Relaxed structures: amorphous Fe48Co29B23

A learned potential made each cell by melting and quenching, and DFT then relaxed it at 0 K.

A cell of the glass, with its volume free (23 B, 29 Co and 48 Fe atoms), relaxed in r2SCAN:
100
Lattice="10.0273 0 0 0 10.0273 0 0 0 10.0273" pbc="T T T"
B 3.575 4.508 0.213
Fe 0.813 1.289 0.722
Co 9.717 3.362 0.874
Fe 9.405 5.76 0.917
Co 7.463 3.638 0.978
B 7.335 5.752 1.016
Fe 1.809 6.489 1.012
B 0.14 7.759 0.973
Co 6.22 1.126 1.158
B 8.003 9.867 1.151
Fe 3.467 0.899 1.294
Fe 4.8 3.034 1.254
Fe 5.71 7.198 1.258
B 3.616 7.521 1.395
Fe 8.107 7.751 1.519
Fe 1.967 8.925 1.609
Co 2.27 3.266 1.864
Co 3.79 5.525 1.916
Fe 8.552 1.585 2.162
Co 4.736 9.132 2.23
Co 9.62 9.339 2.447
B 0.363 2.66 2.624
Fe 6.011 5.066 2.571
Co 0.467 4.741 2.783
Co 1.408 1.009 2.903
Co 6.657 2.854 2.943
Co 7.121 9.63 2.961
Fe 8.206 5.816 3.145
Fe 0.366 7.185 3.09
B 3.191 1.908 3.22
Fe 3.234 7.574 3.367
Fe 5.18 1.167 3.482
Fe 4.172 3.672 3.521
B 8.312 8.038 3.631
Fe 6.21 7.471 3.669
B 1.216 9.142 3.753
Co 8.909 3.346 3.924
B 4.38 5.824 3.897
Fe 3.159 9.923 3.941
B 7.33 1.298 4.041
Fe 2.284 5.507 4.018
B 7.227 4.293 4.193
Fe 9.461 0.937 4.327
Fe 1.634 3.059 4.346
Co 5.012 9.063 4.914
Fe 5.984 5.536 5.046
Fe 0.031 5.314 5.09
Fe 5.84 2.975 5.157
Fe 9.688 8.626 5.207
Co 3.439 1.884 5.356
Co 8.117 6.855 5.4
Fe 1.897 7.908 5.413
Fe 7.387 9.476 5.357
Fe 1.401 0.391 5.508
Fe 3.794 4.499 5.664
Fe 4.125 7.03 5.802
B 6.254 7.602 5.845
Co 7.808 1.836 5.872
Fe 0.049 2.729 6.108
Co 5.478 0.864 6.3
Fe 7.787 4.348 6.266
Co 1.889 6.021 6.708
B 9.925 6.99 6.662
B 5.641 4.349 6.788
Co 3.39 9.479 6.792
Co 9.406 0.504 7.017
Co 2.079 3.68 7.004
B 6.462 2.64 7.182
Fe 4.372 2.774 7.379
Fe 9.943 4.798 7.382
Fe 6.324 6.198 7.356
B 8.397 6.207 7.409
Fe 2.103 1.349 7.521
Fe 8.229 8.35 7.49
Co 5.553 8.608 7.543
Fe 0.905 8.783 7.589
Co 7.105 0.52 7.91
Fe 8.404 2.759 8.004
Fe 4.034 5.195 8.059
Fe 2.877 7.443 8.298
B 0.425 0.674 8.737
Co 0.549 2.705 8.704
Fe 4.649 0.876 8.805
Fe 0.021 6.725 8.831
B 5.146 6.969 8.888
Fe 7.883 4.829 8.954
Fe 1.822 4.944 9.14
Co 6.358 2.614 9.233
B 4.62 3.487 9.254
B 9.872 4.548 9.33
Fe 7.387 7.07 9.318
Co 2.273 9.907 9.353
Fe 2.772 2.627 9.554
Fe 9.365 9.178 9.648
B 1.27 8.165 9.69
Co 8.509 1.326 9.829
Fe 4.264 8.726 9.838
Co 6.627 9.225 9.824
Co 5.637 5.138 9.968
B 3.894 6.369 10.021

A cell of the glass, with its volume free (23 B, 29 Co and 48 Fe atoms), relaxed in r2SCAN:
100
Lattice="10.0148 0 0 0 10.0148 0 0 0 10.0148" pbc="T T T"
Fe 7.627 5.173 0.066
Fe 9.225 9.363 0.065
Co 2.269 1.069 0.168
Co 9.704 6.85 0.203
Fe 7.337 1.13 0.452
Fe 4.748 1.861 0.576
Co 5.545 9.33 0.579
B 6.75 3.236 0.83
Co 5.018 4.366 0.858
Fe 7.48 7.668 0.95
Fe 5.338 6.684 1.038
B 0.731 5.07 1.168
B 3.797 0.103 1.303
Fe 8.962 3.405 1.281
Co 3.399 8.081 1.281
Co 1.379 3.027 1.498
B 3.44 3.254 1.621
Co 2.815 5.192 1.644
Fe 9.662 1.063 1.907
Fe 1.343 7.009 2.014
Fe 1.645 9.699 2.143
Fe 8.991 5.938 2.223
Fe 9.486 8.46 2.303
Fe 6.844 4.835 2.418
Co 7.517 9.638 2.526
Co 5.422 0.735 2.649
Co 3.08 1.561 2.605
Fe 7.449 2.228 2.645
Fe 5.264 8.332 2.848
Fe 5.116 3.133 2.854
B 3.649 9.64 3.04
Co 4.594 5.835 3.124
B 8.531 4.008 3.19
Fe 0.632 4.505 3.239
Fe 7.162 7.104 3.347
B 2.42 5.819 3.516
Co 2.91 3.804 3.593
B 8.871 0.742 3.745
B 0.909 8.671 3.774
Fe 0.985 1.996 3.871
Fe 2.895 7.845 3.923
Co 0.437 6.699 4.174
B 6.63 8.787 4.446
B 6.232 5.591 4.483
Fe 2.302 0.212 4.623
Fe 6.941 0.917 4.61
Fe 8.868 2.658 4.637
Fe 8.778 8.696 4.64
Co 4.387 1.968 4.688
Fe 8.317 5.33 4.675
Fe 6.572 3.498 4.782
Fe 4.769 9.633 4.896
Co 5.095 7.164 5.123
Fe 4.391 4.655 5.23
Co 0.246 4.406 5.566
Fe 2.337 6.049 5.599
Co 9.388 0.625 5.803
Fe 2.377 3.116 5.754
Fe 1.013 8.621 5.813
Co 7.442 7.165 5.895
B 5.487 1.102 6.241
B 1.263 1.342 6.193
B 8.266 3.868 6.182
Co 3.333 8.462 6.443
Fe 9.779 6.749 6.47
Fe 7.001 9.503 6.499
Co 3.328 0.931 6.729
Fe 6.336 5.004 6.671
Fe 7.233 2.166 6.77
B 4.08 6.562 6.806
B 9.075 8.779 6.835
Co 4.706 2.936 6.893
B 4.859 9.682 7.028
Co 9.753 2.63 7.193
Fe 5.594 7.861 7.39
Fe 1.307 4.725 7.522
Co 8.517 5.08 7.691
Fe 1.896 7.233 7.716
Fe 3.673 4.909 7.818
Fe 1.014 0.03 7.858
Co 1.935 2.385 7.993
Fe 8.475 0.464 8.137
Fe 7.957 7.505 8.348
B 9.998 8.096 8.278
Fe 5.848 0.879 8.411
B 0.098 6.218 8.429
B 3.852 1.903 8.665
Fe 5.805 5.826 8.818
Co 5.746 3.343 8.884
Co 3.68 9.766 8.885
Fe 8.012 2.937 8.953
Co 3.889 7.398 8.991
B 7.11 9.259 9.29
Co 0.156 4.246 9.43
B 6.051 7.818 9.38
Fe 0.075 1.762 9.623
Fe 2.892 3.626 9.667
Co 1.889 5.997 9.666
Fe 1.531 8.594 9.833
B 3.845 5.613 9.879

A cell of the glass, with its volume free (23 B, 29 Co and 48 Fe atoms), relaxed in r2SCAN:
100
Lattice="10.0303 0 0 0 10.0303 0 0 0 10.0303" pbc="T T T"
B 8.234 1.931 0.224
Fe 9.701 0.197 0.327
Fe 1.125 7.97 0.531
Fe 7.083 0.235 0.786
Fe 2.651 5.685 0.966
Fe 0.057 5.778 1.036
B 6.77 7.935 0.995
Co 4.755 1.619 1.084
Fe 4.838 4.073 1.076
Fe 5.121 6.533 1.069
Fe 9.849 2.898 1.175
Fe 2.568 0.298 1.271
Co 2.419 2.912 1.445
Co 8.765 8.09 1.35
Fe 5.017 9.182 1.399
Fe 7.389 5.664 1.577
B 8.552 1.316 1.881
Co 7.269 3.067 1.876
Fe 3.029 8.168 2.113
B 8.9 4.412 2.182
Co 0.601 1.061 2.342
B 7.035 8.966 2.411
Fe 0.691 8.712 2.707
Fe 6.552 1.028 2.917
Fe 3.203 4.333 3.139
Co 5.744 4.755 3.134
Co 1.536 6.419 3.062
Fe 9.13 6.593 3.108
Fe 0.712 4.179 3.183
Fe 6.463 7.133 3.168
Co 4.027 6.488 3.258
Co 4.106 0.296 3.422
Co 4.805 2.584 3.394
B 2.165 9.994 3.377
Fe 8.649 9.659 3.511
Fe 9.089 2.378 3.645
B 4.586 8.379 3.62
Fe 2.229 2.071 3.671
B 6.907 2.882 3.888
Co 7.909 4.685 3.958
Co 6.307 9.243 4.364
B 4.546 5.101 4.686
Fe 2.66 8.306 4.69
Fe 0.629 0.044 4.778
B 6.251 5.722 5.037
Fe 0.247 7.641 4.963
Fe 2.488 5.638 5.131
Co 7.773 7.209 5.081
Co 7.285 1.244 5.157
Fe 9.915 5.287 5.167
B 4.446 9.408 5.223
B 9.31 1.302 5.439
Fe 4.888 7.362 5.447
Fe 3.516 3.264 5.491
Fe 6.061 3.637 5.538
Fe 2.693 0.65 5.594
Fe 0.949 2.859 5.662
Co 4.914 1.281 5.936
Fe 8.448 3.216 5.969
B 7.822 5.274 6.009
Fe 8.649 9.228 6.248
Co 4.703 5.294 6.643
B 1.046 6.294 6.595
Fe 6.141 9.266 6.759
B 8.433 1.266 6.886
Co 1.206 8.539 6.854
Fe 6.629 6.765 7.144
Co 2.979 6.83 7.174
Fe 9.073 6.777 7.172
Fe 3.719 9.182 7.205
Fe 0.417 0.785 7.311
Co 6.679 2.037 7.315
Co 2.268 4.394 7.26
Co 9.831 4.543 7.398
Co 2.822 1.817 7.632
B 4.794 7.455 7.616
Fe 4.795 3.239 7.761
B 1.053 2.881 7.903
Co 7.075 4.506 7.851
B 7.695 8.306 7.994
Fe 7.754 0.367 8.548
Co 9.079 2.476 8.478
Fe 1.138 6.633 8.648
Co 9.619 8.569 8.69
Fe 4.992 0.745 8.795
B 2.794 5.497 8.886
Fe 4.842 5.723 8.915
Fe 1.986 9.676 8.894
B 9.433 5.707 9.034
Fe 5.818 8.424 9.14
Co 3.269 3.549 9.41
Fe 7.61 6.62 9.418
Co 0.982 4.273 9.492
Fe 3.435 7.804 9.512
Co 1.266 1.831 9.623
Co 6.464 2.653 9.575
B 3.215 1.483 9.688
B 7.853 8.685 9.716
Fe 8.405 4.217 9.927
B 6.435 4.805 9.894

A cell of the glass, with its volume free (23 B, 29 Co and 48 Fe atoms), relaxed in r2SCAN:
100
Lattice="10.0215 0 0 0 10.0215 0 0 0 10.0215" pbc="T T T"
Fe 9.07 8.448 0.119
B 4.291 2.036 0.17
B 1.648 3.254 0.208
Fe 7.238 4.078 0.171
Fe 4.785 4.441 0.157
Co 9.588 0.776 0.336
B 6.231 5.997 0.288
Fe 2.456 1.082 0.551
Co 4.685 7.022 1.145
Co 1.987 7.351 1.063
B 5.47 8.936 1.262
Fe 0.88 4.895 1.359
B 2.721 9.259 1.438
Fe 7.358 9.918 1.398
Fe 5.827 2.438 1.504
Fe 3.266 3.172 1.681
Co 0.769 9.334 1.704
Co 0.817 2.269 1.809
Fe 9.731 6.93 1.94
Co 4.329 0.498 1.964
Fe 7.153 7.304 1.968
Fe 8.31 2.39 2.106
Co 5.766 4.942 2.132
B 8.877 8.728 2.188
Co 3.215 5.562 2.304
Fe 8.133 4.84 2.361
B 9.852 3.785 2.67
B 1.528 6.499 2.9
B 4.926 6.502 3.013
Co 9.221 0.503 3.062
Fe 2.045 0.705 3.171
Fe 3.09 8.132 3.239
Fe 6.396 0.87 3.306
Co 5.52 8.536 3.271
B 8.307 6.526 3.545
Fe 1.936 3.868 3.553
Co 4.22 2.348 3.82
Fe 6.538 3.346 3.766
Fe 0.05 5.471 3.966
Co 0.697 8.368 3.989
Fe 7.907 8.727 4.072
Co 9.977 2.525 4.174
Fe 4.249 4.667 4.247
Fe 6.464 5.857 4.391
B 4.489 6.928 4.577
Fe 4.178 0.123 4.806
Fe 2.331 6.27 4.895
B 2.19 9.369 4.9
B 5.712 1.677 5.125
Co 7.846 1.69 5.129
Fe 2.124 2.066 5.154
B 6.322 9.976 5.158
Fe 0.089 0.333 5.294
Fe 8.456 4.178 5.341
B 0.322 6.976 5.334
B 0.892 3.933 5.388
Fe 8.343 6.728 5.585
Co 5.946 8.023 5.574
B 9.501 8.437 5.749
Fe 3.583 8.102 6.016
Fe 5.786 3.65 6.087
Co 2.855 4.199 6.383
B 6.981 5.371 6.441
Fe 4.807 5.942 6.422
Fe 7.817 9.284 6.395
Co 4.116 2.027 6.465
Co 0.525 5.492 6.53
Co 0.027 2.495 6.705
Fe 1.349 8.048 6.738
Fe 2.165 0.294 6.812
B 8.49 1.135 6.974
Fe 6.256 1.109 7.145
B 2.195 2.373 7.259
Fe 7.697 3.069 7.591
Co 2.599 6.26 7.579
Co 6.891 7.191 7.615
Fe 5.256 9.021 7.666
Fe 8.664 5.206 7.818
Fe 9.159 7.657 7.803
Co 9.926 9.945 7.761
B 3.128 8.558 7.995
B 4.128 4.722 8.083
Fe 1.042 4.117 8.312
Co 6.194 5.059 8.303
Fe 3.729 0.8 8.451
B 9.121 1.771 8.524
Co 5.521 2.746 8.654
Fe 7.726 9.833 8.69
Fe 1.134 1.654 8.823
Fe 4.477 6.846 8.767
Co 3.143 3.144 8.871
Fe 0.708 6.509 9.138
Fe 1.535 9.068 9.299
Fe 6.499 8.044 9.717
Co 5.642 0.489 9.822
Co 7.526 1.877 9.791
Fe 2.697 5.356 9.883
Co 3.892 8.89 9.897
Co 9.51 3.433 9.993
Fe 8.347 6.149 9.993
